Relaxed crystal structures

YWO4 (Cmmm), relaxed in r2SCAN+U:
{"group": "Cmmm", "cell": {"a": 6.79, "b": 6.983, "c": 3.308}, "sites": [["Y", "2a", 0, 0, 0], ["W", "2c", 0.5, 0, 0.5], ["O", "4h", 0.2215, 0, 0.5], ["O", "4i", 0, 0.3241, 0]]}

UWO6 (R-3), relaxed in r2SCANh:
{"group": "R-3", "cell": {"a": 5.446, "c": 13.726}, "sites": [["W", "3a", 0, 0, 0], ["U", "3b", 0, 0, 0.5], ["O", "18f", 0.2297, 0.3188, 0.0799]]}

WMoO6 (R-3), relaxed in r2SCAN+U:
{"group": "R-3", "cell": {"a": 5.212, "c": 13.145}, "sites": [["W", "3a", 0, 0, 0], ["Mo", "3b", 0, 0, 0.5], ["O", "18f", 0.2391, 0.3338, 0.0834]]}

NpWO6 (I4/m), relaxed in r2SCAN+U:
{"group": "I4/m", "cell": {"a": 5.513, "c": 7.925}, "sites": [["W", "2a", 0, 0, 0], ["Np", "2b", 0, 0, 0.5], ["O", "4e", 0, 0, 0.2395], ["O", "8h", 0.2849, 0.1967, 0]]}

TiWO5 (I-4), relaxed in r2SCAN+U:
{"group": "I-4", "cell": {"a": 15.415, "c": 3.754}, "sites": [["W", "2a", 0, 0, 0], ["W", "8g", 0.122, 0.3229, -0.0172], ["Ti", "8g", 0.2185, 0.1022, -0.0045], ["Ti", "2c", 0, 0.5, 0.25], ["O", "2b", 0, 0, 0.5], ["O", "8g", 0.1128, 0.0513, -0.0034], ["O", "8g", 0.2523, 0.1136, 0.4972], ["O", "8g", 0.1778, 0.2177, 0.0007], ["O", "8g", 0.2789, 0.9836, 0.0074], ["O", "8g", 0.3539, 0.162, -0.0061], ["O", "8g", 0.4398, 0.9199, 0.0015]]}

GeWO5 (I-4), relaxed in r2SCAN:
{"group": "I-4", "cell": {"a": 15.07, "c": 3.703}, "sites": [["W", "2a", 0, 0, 0], ["W", "8g", 0.1227, 0.3221, -0.0072], ["Ge", "8g", 0.2192, 0.0992, 0.0005], ["Ge", "2c", 0, 0.5, 0.25], ["O", "2b", 0, 0, 0.5], ["O", "8g", 0.1169, 0.046, -0.0005], ["O", "8g", 0.2508, 0.1131, 0.5006], ["O", "8g", 0.1748, 0.2136, 0.0025], ["O", "8g", 0.281, 0.9879, 0.003], ["O", "8g", 0.3474, 0.1595, -0.0004], ["O", "8g", 0.4418, 0.921, -0.0035]]}

V4W5O25 (I-4), relaxed in r2SCAN+U:
{"group": "I-4", "cell": {"a": 15.09, "c": 3.721}, "sites": [["W", "2a", 0, 0, 0], ["V", "8g", 0.2161, 0.111, 0.0365], ["W", "8g", 0.1117, 0.3462, 0.0011], ["O", "2b", 0, 0, 0.5], ["O", "8g", 0.1174, 0.0474, 0.0138], ["O", "8g", 0.2518, 0.3891, -0.0039], ["O", "8g", 0.1749, 0.2097, -0.0005], ["O", "8g", 0.2852, 0.9875, -0.0054], ["O", "8g", 0.3483, 0.1611, 0.0004], ["O", "8g", 0.4531, 0.9201, 0.0002]]}

W3Si2O13 (R-3), relaxed in r2SCAN:
{"group": "R-3", "cell": {"a": 5.246, "c": 32.556}, "sites": [["W", "3a", 0, 0, 0], ["W", "6c", 0, 0, 0.2654], ["Si", "6c", 0, 0, 0.4508], ["O", "3b", 0, 0, 0.5], ["O", "18f", 0.7748, 0.6653, 0.0337], ["O", "18f", 0.5536, 0.996, 0.1009]]}

W3Si2O13 (P1), relaxed in r2SCAN+U:
{"group": "P1", "cell": {"a": 5.255, "b": 5.256, "c": 11.285, "alpha": 76.38, "beta": 103.76, "gamma": 120.13}, "sites": [["W", "1a", 0.024, 0, 0], ["W", "1a", 0.7663, 0.2783, 0.2046], ["W", "1a", 0.2974, 0.7426, 0.7956], ["Si", "1a", 0.4783, 0.5624, 0.3528], ["Si", "1a", 0.5731, 0.4573, 0.6475], ["O", "1a", 0.526, 0.5162, 0.5001], ["O", "1a", 0.8211, 0.6489, 0.1007], ["O", "1a", 0.3797, 0.0903, 0.1034], ["O", "1a", 0.9345, 0.2106, 0.0998], ["O", "1a", 0.2126, 0.3909, 0.9017], ["O", "1a", 0.6499, 0.946, 0.8975], ["O", "1a", 0.0928, 0.8306, 0.8971], ["O", "1a", 0.6784, 0.9105, 0.3033], ["O", "1a", 0.1321, 0.4769, 0.3028], ["O", "1a", 0.5699, 0.3614, 0.3033], ["O", "1a", 0.3629, 0.1129, 0.6944], ["O", "1a", 0.9183, 0.5537, 0.6987], ["O", "1a", 0.482, 0.6627, 0.6979]]}

W3O6(BO3)2 (P-3), relaxed in r2SCAN:
{"group": "P-3", "cell": {"a": 5.035, "c": 9.852}, "sites": [["W", "1a", 0, 0, 0], ["W", "2d", "1/3", "2/3", 0.7697], ["B", "2d", "1/3", "2/3", 0.3368], ["O", "6g", 0.7433, 0.6637, 0.1131], ["O", "6g", 0.5439, 0.9741, 0.336]]}

W3O6(BO3)2 (P1), relaxed in r2SCAN+U:
{"group": "P1", "cell": {"a": 5.044, "b": 5.05, "c": 9.528, "alpha": 98.78, "beta": 86.14, "gamma": 120.05}, "sites": [["W", "1a", 0.008, 0.988, 0], ["W", "1a", 0.6887, 0.406, 0.2419], ["W", "1a", 0.353, 0.5928, 0.7583], ["B", "1a", 0.3516, 0.7734, 0.3534], ["B", "1a", 0.6801, 0.2272, 0.6473], ["O", "1a", 0.7518, 0.7034, 0.1169], ["O", "1a", 0.3417, 0.1217, 0.1198], ["O", "1a", 0.9258, 0.2979, 0.1188], ["O", "1a", 0.2643, 0.316, 0.8841], ["O", "1a", 0.672, 0.8975, 0.8811], ["O", "1a", 0.0898, 0.7229, 0.8787], ["O", "1a", 0.5622, 0.0826, 0.3522], ["O", "1a", 0.0446, 0.6813, 0.3535], ["O", "1a", 0.4489, 0.5652, 0.3491], ["O", "1a", 0.4674, 0.9218, 0.6448], ["O", "1a", 0.9875, 0.3291, 0.6495], ["O", "1a", 0.5862, 0.4426, 0.6508]]}

Ge2W3O13 (P1), relaxed in r2SCAN:
{"group": "P1", "cell": {"a": 5.273, "b": 5.27, "c": 11.574, "alpha": 76.58, "beta": 103.43, "gamma": 120.2}, "sites": [["W", "1a", 0.022, 0.996, 0], ["W", "1a", 0.7655, 0.2834, 0.197], ["W", "1a", 0.3028, 0.7395, 0.8031], ["Ge", "1a", 0.4743, 0.5607, 0.3472], ["Ge", "1a", 0.5749, 0.4514, 0.6532], ["O", "1a", 0.5162, 0.533, 0.5002], ["O", "1a", 0.8012, 0.6505, 0.0981], ["O", "1a", 0.3712, 0.0791, 0.0994], ["O", "1a", 0.9385, 0.2253, 0.0948], ["O", "1a", 0.2176, 0.3871, 0.9055], ["O", "1a", 0.6445, 0.955, 0.9015], ["O", "1a", 0.0748, 0.8154, 0.9003], ["O", "1a", 0.7077, 0.9245, 0.2924], ["O", "1a", 0.1142, 0.5045, 0.2931], ["O", "1a", 0.5394, 0.3189, 0.2979], ["O", "1a", 0.3235, 0.0926, 0.7014], ["O", "1a", 0.9356, 0.5263, 0.705], ["O", "1a", 0.5127, 0.6932, 0.7098]]}

W3Si2O13 (P-1), relaxed in r2SCAN+U:
{"group": "P-1", "cell": {"a": 5.267, "b": 9.072, "c": 11.248, "alpha": 105.12, "beta": 90.17, "gamma": 90.04}, "sites": [["W", "2i", 0.22, 0.2544, 0.0001], ["W", "2i", 0.2763, 0.5148, 0.7949], ["W", "2i", 0.2792, 0.9893, 0.2052], ["Si", "2i", 0.226, 0.797, 0.6463], ["Si", "2i", 0.2328, 0.7014, 0.3516], ["O", "2i", 0.0097, 0.9216, 0.696], ["O", "2i", 0.0226, 0.3991, 0.0985], ["O", "2i", 0.0275, 0.8406, 0.1024], ["O", "2i", 0.0371, 0.3675, 0.7019], ["O", "2i", 0.1853, 0.6459, 0.695], ["O", "2i", 0.1978, 0.1188, 0.1022], ["O", "2i", 0.2312, 0.7489, 0.4989], ["O", "2i", 0.306, 0.8482, 0.3023], ["O", "2i", 0.3202, 0.3828, 0.8996], ["O", "2i", 0.4543, 0.5736, 0.3055], ["O", "2i", 0.472, 0.661, 0.8954], ["O", "2i", 0.4749, 0.1042, 0.8996], ["O", "2i", 0.4971, 0.1307, 0.3046]]}

W3Si2O13 (P31m), relaxed in r2SCAN+U:
{"group": "P31m", "cell": {"a": 8.751, "c": 7.785}, "sites": [["W", "3c", 0.2387, 0, 0.279], ["W", "3c", 0.2444, 0, 0.7768], ["Si", "2b", "1/3", "2/3", 0.2015], ["Si", "2b", "1/3", "2/3", 0.7892], ["O", "2b", "1/3", "2/3", -0.0043], ["O", "3c", 0.2721, 0, -0.0004], ["O", "3c", 0.211, 0, 0.5014], ["O", "3c", 0.8295, 0, 0.2274], ["O", "3c", 0.8299, 0, 0.7741], ["O", "6d", 0.4786, 0.1789, 0.2716], ["O", "6d", 0.4774, 0.1792, 0.7219]]}
